Relaxed surfaces of W3Ni3C (Fd-3m)

Miller indices refer to the conventional cell with roughly a = 11.1 Å. A slab's termination, or an adsorbate's site, needn't be the most stable one. Unless it was free, the lattice is the bulk crystal's, which may come from another functional.

A (111) slab (8 C, 24 Ni and 24 W atoms), relaxed in r2SCAN with the first 21 atoms held:
56
Lattice="7.7842 0 0 -3.8921 6.7413 0 0 0 26.1404" pbc="T T F"
W 4.208 0.183 11.342
W 7.468 0.183 11.342
W 5.838 3.005 11.342
C 0 2.247 11.878
C 3.892 2.247 11.878
Ni -1.946 5.618 11.878
C 1.946 5.618 11.878
W 1.946 1.489 12.415
W 0.316 4.312 12.415
W 3.576 4.312 12.415
Ni -1.946 4.101 13.726
Ni -3.259 6.376 13.726
Ni -0.633 6.376 13.726
W -0.316 2.064 14.004
W 4.208 2.064 14.004
W 1.946 5.983 14.004
Ni 1.946 3.371 14.242
Ni 1.946 1.124 15.056
C 5.838 1.124 15.056
Ni 0 4.494 15.056
Ni 3.892 4.494 15.056
Ni -0.61 1.895 7.466
Ni 4.502 1.895 7.466
Ni 1.946 6.322 7.466
W 1.946 1.444 7.791
W 0.278 4.334 7.791
W 3.615 4.334 7.791
Ni -1.946 5.618 7.963
C 1.946 3.371 8.527
Ni 3.903 0.006 8.684
Ni 7.773 0.006 8.684
Ni 5.838 3.358 8.684
Ni 5.838 1.124 9.496
W 0.404 2.481 9.781
W 3.488 2.481 9.781
W 1.946 5.151 9.781
Ni 1.946 0.376 10.031
Ni -0.647 4.868 10.031
Ni 4.539 4.868 10.031
Ni -1.946 5.618 15.883
W 4.289 0.229 16.163
W 7.387 0.229 16.163
W 5.838 2.913 16.163
Ni 0.691 2.646 16.392
Ni 3.201 2.646 16.392
Ni 1.946 4.82 16.392
W 1.946 0.677 17.722
W -0.386 4.717 17.722
W 4.278 4.717 17.722
Ni 1.946 3.371 18.34
W -0.557 1.926 18.368
W 4.449 1.926 18.368
C -1.946 3.506 18.446
W 1.946 6.261 18.368
C -3.775 6.674 18.446
C -0.117 6.674 18.446

A (111) slab with H added as an adsorbate (8 C, 1 H, 24 Ni and 24 W atoms), relaxed in r2SCAN with the first 38 atoms held:
57
Lattice="7.7842 0 0 -3.8921 6.7413 0 0 0 26.1404" pbc="T T F"
C -1.946 3.506 6.444
C -3.775 6.674 6.444
C -0.117 6.674 6.444
W -0.557 1.926 6.522
W 4.449 1.926 6.522
W 1.946 6.261 6.522
Ni 1.946 3.371 6.551
W 1.946 0.677 7.168
W -0.386 4.717 7.168
W 4.278 4.717 7.168
Ni 0.691 2.646 8.498
Ni 3.201 2.646 8.498
Ni 1.946 4.82 8.498
W 4.289 0.229 8.728
W 7.387 0.229 8.728
W 5.838 2.913 8.728
Ni -1.946 5.618 9.008
Ni 1.946 1.124 9.834
C 5.838 1.124 9.834
Ni 0 4.494 9.834
Ni 3.892 4.494 9.834
Ni 1.946 3.371 10.648
W -0.316 2.064 10.887
W 4.208 2.064 10.887
W 1.946 5.983 10.887
Ni -1.946 4.101 11.165
Ni -3.259 6.376 11.165
Ni -0.633 6.376 11.165
W 1.946 1.489 12.476
W 0.316 4.312 12.476
W 3.576 4.312 12.476
C 0 2.247 13.012
C 3.892 2.247 13.012
Ni -1.946 5.618 13.012
C 1.946 5.618 13.012
W 4.208 0.183 13.548
W 7.468 0.183 13.548
W 5.838 3.005 13.548
Ni 1.942 0.379 14.866
Ni -0.647 4.868 14.857
Ni 4.535 4.869 14.866
W 0.39 2.465 15.112
W 3.471 2.49 15.081
W 1.952 5.171 15.112
Ni 5.828 1.129 15.41
Ni 3.895 0.011 16.206
Ni 7.765 0.011 16.21
Ni 5.83 3.363 16.206
C 1.932 3.379 16.308
Ni -1.961 5.626 16.925
W 1.977 1.475 17.123
W 0.273 4.337 17.086
W 3.603 4.292 17.123
Ni -0.6 1.902 17.423
Ni 1.945 6.31 17.423
Ni 4.525 1.881 17.471
H 3.293 2.593 18.311

A (111) slab with H added as an adsorbate (8 C, 1 H, 24 Ni and 24 W atoms), relaxed in r2SCAN with the first 38 atoms held:
57
Lattice="7.7842 0 0 -3.8921 6.7413 0 0 0 26.1404" pbc="T T F"
C -1.946 3.506 6.444
C -3.775 6.674 6.444
C -0.117 6.674 6.444
W -0.557 1.926 6.522
W 4.449 1.926 6.522
W 1.946 6.261 6.522
Ni 1.946 3.371 6.551
W 1.946 0.677 7.168
W -0.386 4.717 7.168
W 4.278 4.717 7.168
Ni 0.691 2.646 8.498
Ni 3.201 2.646 8.498
Ni 1.946 4.82 8.498
W 4.289 0.229 8.728
W 7.387 0.229 8.728
W 5.838 2.913 8.728
Ni -1.946 5.618 9.008
Ni 1.946 1.124 9.834
C 5.838 1.124 9.834
Ni 0 4.494 9.834
Ni 3.892 4.494 9.834
Ni 1.946 3.371 10.648
W -0.316 2.064 10.887
W 4.208 2.064 10.887
W 1.946 5.983 10.887
Ni -1.946 4.101 11.165
Ni -3.259 6.376 11.165
Ni -0.633 6.376 11.165
W 1.946 1.489 12.476
W 0.316 4.312 12.476
W 3.576 4.312 12.476
C 0 2.247 13.012
C 3.892 2.247 13.012
Ni -1.946 5.618 13.012
C 1.946 5.618 13.012
W 4.208 0.183 13.548
W 7.468 0.183 13.548
W 5.838 3.005 13.548
Ni 1.942 0.368 14.864
Ni -0.651 4.87 14.862
Ni 4.544 4.876 14.864
W 0.408 2.486 15.112
W 3.478 2.486 15.102
W 1.944 5.145 15.112
Ni 5.844 1.12 15.394
Ni 0.001 0 16.212
Ni 3.9 0.017 16.18
Ni 5.827 3.356 16.18
C 1.941 3.374 16.362
Ni -1.948 5.619 17.04
W 1.931 1.454 17.099
W 3.599 4.342 17.099
W 0.246 4.352 17.123
Ni -0.616 1.899 17.414
Ni 4.492 1.901 17.409
Ni 1.94 6.325 17.414
H -1.142 5.154 18.288

A (111) slab with H added as an adsorbate (8 C, 1 H, 24 Ni and 24 W atoms), relaxed in r2SCAN with the first 39 atoms held:
57
Lattice="7.7842 0 0 -3.8921 6.7413 0 0 0 26.1404" pbc="T T F"
Ni -0.61 1.895 6.216
Ni 4.502 1.895 6.216
Ni 1.946 6.322 6.216
W 1.946 1.444 6.541
W 0.278 4.334 6.541
W 3.615 4.334 6.541
Ni -1.946 5.618 6.713
C 1.946 3.371 7.277
Ni 3.903 0.006 7.434
Ni 7.773 0.006 7.434
Ni 5.838 3.358 7.434
Ni 5.838 1.124 8.246
W 0.404 2.481 8.531
W 3.488 2.481 8.531
W 1.946 5.151 8.531
Ni 1.946 0.376 8.781
Ni -0.647 4.868 8.781
Ni 4.539 4.868 8.781
W 4.208 0.183 10.092
W 7.468 0.183 10.092
W 5.838 3.005 10.092
C 0 2.247 10.628
C 3.892 2.247 10.628
Ni -1.946 5.618 10.628
C 1.946 5.618 10.628
W 1.946 1.489 11.165
W 0.316 4.312 11.165
W 3.576 4.312 11.165
Ni -1.946 4.101 12.476
Ni -3.259 6.376 12.476
Ni -0.633 6.376 12.476
W -0.316 2.064 12.754
W 4.208 2.064 12.754
W 1.946 5.983 12.754
Ni 1.946 3.371 12.992
Ni 1.946 1.124 13.806
C 5.838 1.124 13.806
Ni 0 4.494 13.806
Ni 3.892 4.494 13.806
Ni -1.946 5.617 14.608
W 4.299 0.217 14.914
W 7.373 0.236 14.927
W 5.844 2.912 14.913
Ni 0.691 2.644 15.137
Ni 3.207 2.642 15.134
Ni 1.948 4.814 15.151
W 1.947 0.632 16.465
W -0.428 4.731 16.5
W 4.288 4.74 16.455
W 4.441 1.925 17.108
W -0.546 1.954 17.143
Ni 2.005 3.351 17.121
W 1.956 6.275 17.119
C -1.984 3.496 17.19
C -3.78 6.697 17.194
C -0.106 6.678 17.203
H 0.52 3.529 17.8

A (111) slab with H added as an adsorbate (8 C, 1 H, 24 Ni and 24 W atoms), relaxed in r2SCAN with the first 38 atoms held:
57
Lattice="7.7842 0 0 -3.8921 6.7413 0 0 0 26.1404" pbc="T T F"
C -1.946 3.506 6.444
C -3.775 6.674 6.444
C -0.117 6.674 6.444
W -0.557 1.926 6.522
W 4.449 1.926 6.522
W 1.946 6.261 6.522
Ni 1.946 3.371 6.551
W 1.946 0.677 7.168
W -0.386 4.717 7.168
W 4.278 4.717 7.168
Ni 0.691 2.646 8.498
Ni 3.201 2.646 8.498
Ni 1.946 4.82 8.498
W 4.289 0.229 8.728
W 7.387 0.229 8.728
W 5.838 2.913 8.728
Ni -1.946 5.618 9.008
Ni 1.946 1.124 9.834
C 5.838 1.124 9.834
Ni 0 4.494 9.834
Ni 3.892 4.494 9.834
Ni 1.946 3.371 10.648
W -0.316 2.064 10.887
W 4.208 2.064 10.887
W 1.946 5.983 10.887
Ni -1.946 4.101 11.165
Ni -3.259 6.376 11.165
Ni -0.633 6.376 11.165
W 1.946 1.489 12.476
W 0.316 4.312 12.476
W 3.576 4.312 12.476
C 0 2.247 13.012
C 3.892 2.247 13.012
Ni -1.946 5.618 13.012
C 1.946 5.618 13.012
W 4.208 0.183 13.548
W 7.468 0.183 13.548
W 5.838 3.005 13.548
Ni 1.946 0.371 14.858
Ni -0.652 4.871 14.858
Ni 4.544 4.871 14.858
W 0.428 2.494 15.108
W 3.464 2.494 15.108
W 1.946 5.124 15.108
Ni 5.838 1.124 15.393
Ni 3.909 0.01 16.18
Ni 7.767 0.01 16.18
Ni 5.838 3.351 16.18
C 1.946 3.371 16.41
Ni -1.946 5.618 16.973
W 1.946 1.424 17.107
W 0.26 4.344 17.107
W 3.632 4.344 17.107
Ni -0.606 1.897 17.409
Ni 4.498 1.897 17.409
Ni 1.946 6.317 17.409
H -1.946 5.618 18.442

A (111) slab with S added as an adsorbate (8 C, 24 Ni, 1 S and 24 W atoms), relaxed in r2SCAN with the first 38 atoms held:
57
Lattice="7.7842 0 0 -3.8921 6.7413 0 0 0 26.1404" pbc="T T F"
C -1.946 3.506 6.444
C -3.775 6.674 6.444
C -0.117 6.674 6.444
W -0.557 1.926 6.522
W 4.449 1.926 6.522
W 1.946 6.261 6.522
Ni 1.946 3.371 6.551
W 1.946 0.677 7.168
W -0.386 4.717 7.168
W 4.278 4.717 7.168
Ni 0.691 2.646 8.498
Ni 3.201 2.646 8.498
Ni 1.946 4.82 8.498
W 4.289 0.229 8.728
W 7.387 0.229 8.728
W 5.838 2.913 8.728
Ni -1.946 5.618 9.008
Ni 1.946 1.124 9.834
C 5.838 1.124 9.834
Ni 0 4.494 9.834
Ni 3.892 4.494 9.834
Ni 1.946 3.371 10.648
W -0.316 2.064 10.887
W 4.208 2.064 10.887
W 1.946 5.983 10.887
Ni -1.946 4.101 11.165
Ni -3.259 6.376 11.165
Ni -0.633 6.376 11.165
W 1.946 1.489 12.476
W 0.316 4.312 12.476
W 3.576 4.312 12.476
C 0 2.247 13.012
C 3.892 2.247 13.012
Ni -1.946 5.618 13.012
C 1.946 5.618 13.012
W 4.208 0.183 13.548
W 7.468 0.183 13.548
W 5.838 3.005 13.548
Ni 1.946 0.375 14.88
Ni -0.618 4.898 14.858
Ni 4.51 4.898 14.858
W 0.361 2.471 15.138
W 3.531 2.471 15.138
W 1.946 5.206 15.111
Ni 5.838 1.078 15.397
Ni 5.838 3.346 16.053
Ni 0.01 0.018 16.26
Ni 3.883 0.018 16.26
C 1.946 3.372 16.281
W 1.946 1.457 17.105
W 0.327 4.337 17.146
W 3.565 4.337 17.146
Ni -1.946 5.635 17.075
Ni -0.625 1.904 17.5
Ni 4.517 1.904 17.5
Ni 1.946 6.295 17.461
S -1.946 3.683 18.279

A (111) slab with S added as an adsorbate (8 C, 24 Ni, 1 S and 24 W atoms), relaxed in r2SCAN with the first 38 atoms held:
57
Lattice="7.7842 0 0 -3.8921 6.7413 0 0 0 26.1404" pbc="T T F"
C -1.946 3.506 6.444
C -3.775 6.674 6.444
C -0.117 6.674 6.444
W -0.557 1.926 6.522
W 4.449 1.926 6.522
W 1.946 6.261 6.522
Ni 1.946 3.371 6.551
W 1.946 0.677 7.168
W -0.386 4.717 7.168
W 4.278 4.717 7.168
Ni 0.691 2.646 8.498
Ni 3.201 2.646 8.498
Ni 1.946 4.82 8.498
W 4.289 0.229 8.728
W 7.387 0.229 8.728
W 5.838 2.913 8.728
Ni -1.946 5.618 9.008
Ni 1.946 1.124 9.834
C 5.838 1.124 9.834
Ni 0 4.494 9.834
Ni 3.892 4.494 9.834
Ni 1.946 3.371 10.648
W -0.316 2.064 10.887
W 4.208 2.064 10.887
W 1.946 5.983 10.887
Ni -1.946 4.101 11.165
Ni -3.259 6.376 11.165
Ni -0.633 6.376 11.165
W 1.946 1.489 12.476
W 0.316 4.312 12.476
W 3.576 4.312 12.476
C 0 2.247 13.012
C 3.892 2.247 13.012
Ni -1.946 5.618 13.012
C 1.946 5.618 13.012
W 4.208 0.183 13.548
W 7.468 0.183 13.548
W 5.838 3.005 13.548
Ni 1.949 0.385 14.859
Ni -0.638 4.866 14.859
Ni 4.541 4.869 14.857
W 0.373 2.462 15.109
W 3.521 2.454 15.121
W 1.94 5.193 15.121
Ni 5.842 1.126 15.395
Ni 0.002 0.004 16.208
Ni 3.911 0.011 16.21
Ni -1.941 3.37 16.208
C 1.949 3.372 16.264
Ni -1.917 5.635 16.915
W 3.604 4.328 17.071
W 1.899 1.507 17.194
W 0.309 4.262 17.194
Ni 4.471 1.902 17.432
Ni 1.937 6.292 17.432
Ni -0.769 1.803 17.497
S 0.662 2.629 18.943

A (111) slab (8 C, 24 Ni and 24 W atoms), relaxed in HSE06+D4 with the first 38 atoms held:
56
Lattice="7.7842 0 0 -3.8921 6.7413 0 0 0 26.1404" pbc="T T F"
C -1.946 3.506 6.444
C -3.775 6.674 6.444
C -0.117 6.674 6.444
W -0.557 1.926 6.522
W 4.449 1.926 6.522
W 1.946 6.261 6.522
Ni 1.946 3.371 6.551
W 1.946 0.677 7.168
W -0.386 4.717 7.168
W 4.278 4.717 7.168
Ni 0.691 2.646 8.498
Ni 3.201 2.646 8.498
Ni 1.946 4.82 8.498
W 4.289 0.229 8.728
W 7.387 0.229 8.728
W 5.838 2.913 8.728
Ni -1.946 5.618 9.008
Ni 1.946 1.124 9.834
C 5.838 1.124 9.834
Ni 0 4.494 9.834
Ni 3.892 4.494 9.834
Ni 1.946 3.371 10.648
W -0.316 2.064 10.887
W 4.208 2.064 10.887
W 1.946 5.983 10.887
Ni -1.946 4.101 11.165
Ni -3.259 6.376 11.165
Ni -0.633 6.376 11.165
W 1.946 1.489 12.476
W 0.316 4.312 12.476
W 3.576 4.312 12.476
C 0 2.247 13.012
C 3.892 2.247 13.012
Ni -1.946 5.618 13.012
C 1.946 5.618 13.012
W 4.208 0.183 13.548
W 7.468 0.183 13.548
W 5.838 3.005 13.548
Ni 1.946 0.382 14.824
Ni -0.642 4.865 14.824
Ni 4.534 4.865 14.824
W 0.436 2.499 15.07
W 3.456 2.499 15.07
W 1.946 5.115 15.07
Ni 5.838 1.124 15.336
Ni 3.897 0.003 16.169
Ni 7.779 0.003 16.169
Ni 5.838 3.365 16.169
C 1.946 3.371 16.35
Ni -1.946 5.618 16.932
W 1.946 1.431 17.013
W 0.266 4.34 17.013
W 3.626 4.34 17.013
Ni -0.595 1.904 17.368
Ni 4.487 1.904 17.368
Ni 1.946 6.305 17.368

A (111) slab with H added as an adsorbate (8 C, 1 H, 24 Ni and 24 W atoms), relaxed in HSE06+D4 with the first 38 atoms held:
57
Lattice="7.7842 0 0 -3.8921 6.7413 0 0 0 26.1404" pbc="T T F"
C -1.946 3.506 6.444
C -3.775 6.674 6.444
C -0.117 6.674 6.444
W -0.557 1.926 6.522
W 4.449 1.926 6.522
W 1.946 6.261 6.522
Ni 1.946 3.371 6.551
W 1.946 0.677 7.168
W -0.386 4.717 7.168
W 4.278 4.717 7.168
Ni 0.691 2.646 8.498
Ni 3.201 2.646 8.498
Ni 1.946 4.82 8.498
W 4.289 0.229 8.728
W 7.387 0.229 8.728
W 5.838 2.913 8.728
Ni -1.946 5.618 9.008
Ni 1.946 1.124 9.834
C 5.838 1.124 9.834
Ni 0 4.494 9.834
Ni 3.892 4.494 9.834
Ni 1.946 3.371 10.648
W -0.316 2.064 10.887
W 4.208 2.064 10.887
W 1.946 5.983 10.887
Ni -1.946 4.101 11.165
Ni -3.259 6.376 11.165
Ni -0.633 6.376 11.165
W 1.946 1.489 12.476
W 0.316 4.312 12.476
W 3.576 4.312 12.476
C 0 2.247 13.012
C 3.892 2.247 13.012
Ni -1.946 5.618 13.012
C 1.946 5.618 13.012
W 4.208 0.183 13.548
W 7.468 0.183 13.548
W 5.838 3.005 13.548
Ni 1.938 0.382 14.829
Ni -0.637 4.862 14.816
Ni 4.53 4.872 14.829
W 3.403 2.529 15.027
W 0.409 2.465 15.078
W 1.962 5.155 15.078
Ni 5.821 1.133 15.358
Ni 3.889 0.011 16.155
Ni 7.755 0.017 16.163
Ni 5.827 3.367 16.155
C 1.909 3.392 16.291
Ni -1.971 5.632 16.909
W 2.011 1.469 17.042
W 0.253 4.348 17
W 3.625 4.265 17.042
Ni -0.577 1.917 17.368
Ni 4.502 1.895 17.44
Ni 1.944 6.282 17.368
H 3.263 2.61 18.254

A (111) slab with S added as an adsorbate (8 C, 24 Ni, 1 S and 24 W atoms), relaxed in HSE06+D4 with the first 38 atoms held:
57
Lattice="7.7842 0 0 -3.8921 6.7413 0 0 0 26.1404" pbc="T T F"
C -1.946 3.506 6.444
C -3.775 6.674 6.444
C -0.117 6.674 6.444
W -0.557 1.926 6.522
W 4.449 1.926 6.522
W 1.946 6.261 6.522
Ni 1.946 3.371 6.551
W 1.946 0.677 7.168
W -0.386 4.717 7.168
W 4.278 4.717 7.168
Ni 0.691 2.646 8.498
Ni 3.201 2.646 8.498
Ni 1.946 4.82 8.498
W 4.289 0.229 8.728
W 7.387 0.229 8.728
W 5.838 2.913 8.728
Ni -1.946 5.618 9.008
Ni 1.946 1.124 9.834
C 5.838 1.124 9.834
Ni 0 4.494 9.834
Ni 3.892 4.494 9.834
Ni 1.946 3.371 10.648
W -0.316 2.064 10.887
W 4.208 2.064 10.887
W 1.946 5.983 10.887
Ni -1.946 4.101 11.165
Ni -3.259 6.376 11.165
Ni -0.633 6.376 11.165
W 1.946 1.489 12.476
W 0.316 4.312 12.476
W 3.576 4.312 12.476
C 0 2.247 13.012
C 3.892 2.247 13.012
Ni -1.946 5.618 13.012
C 1.946 5.618 13.012
W 4.208 0.183 13.548
W 7.468 0.183 13.548
W 5.838 3.005 13.548
Ni 1.946 0.391 14.848
Ni -0.604 4.915 14.828
Ni 4.496 4.915 14.828
W 0.357 2.48 15.112
W 3.535 2.48 15.112
W 1.946 5.193 15.087
Ni 5.838 1.073 15.347
Ni 5.838 3.359 15.992
Ni 0.021 0.032 16.225
Ni 3.872 0.032 16.225
C 1.946 3.371 16.261
W 1.946 1.438 17.035
W 0.305 4.343 17.062
W 3.587 4.343 17.062
Ni -1.946 5.647 17.107
Ni 1.946 6.256 17.415
Ni -0.606 1.908 17.483
Ni 4.498 1.908 17.483
S -1.946 3.647 18.177
